Relaxed crystal structures

Ge2Te3 (C2/c), relaxed in r2SCAN+rVV10:
{"group": "C2/c", "cell": {"a": 8.481, "b": 12.34, "c": 13.321, "beta": 93.02}, "sites": [["Ge", "8f", 0.1315, 0.5075, 0.216], ["Ge", "8f", 0.1305, 0.8133, 0.2159], ["Te", "8f", 0.3325, 0.5003, 0.3707], ["Te", "8f", 0.329, 0.8223, 0.3717], ["Te", "8f", 0.3437, 0.1601, 0.4157]]}

Ge2Te3 (P-3), relaxed in r2SCAN+rVV10:
{"group": "P-3", "cell": {"a": 15.312, "c": 7.031}, "sites": [["Ge", "6g", 0.2276, 0.4083, 0.0691], ["Ge", "6g", 0.078, 0.2605, 0.9503], ["Ge", "2d", "1/3", "2/3", 0.2006], ["Ge", "2d", "1/3", "2/3", 0.8551], ["Te", "6g", 0.3194, 0.3367, 0.2702], ["Te", "6g", -0.018, 0.1588, 0.2481], ["Te", "6g", 0.1689, 0.5051, 0.2883], ["Te", "6g", 0.3271, 0.5005, 0.7638]]}

Y2Te5 (Cmcm), relaxed in r2SCAN+rVV10:
{"group": "Cmcm", "cell": {"a": 4.364, "b": 43.56, "c": 4.352}, "sites": [["Y", "4c", 0, 0.099, 0.25], ["Y", "4c", 0, 0.3072, 0.25], ["Te", "4c", 0, 0.1732, 0.25], ["Te", "4c", 0, 0.379, 0.25], ["Te", "4c", 0, 0.5429, 0.25], ["Te", "4c", 0, 0.7502, 0.25], ["Te", "4c", 0, 0.9572, 0.25]]}
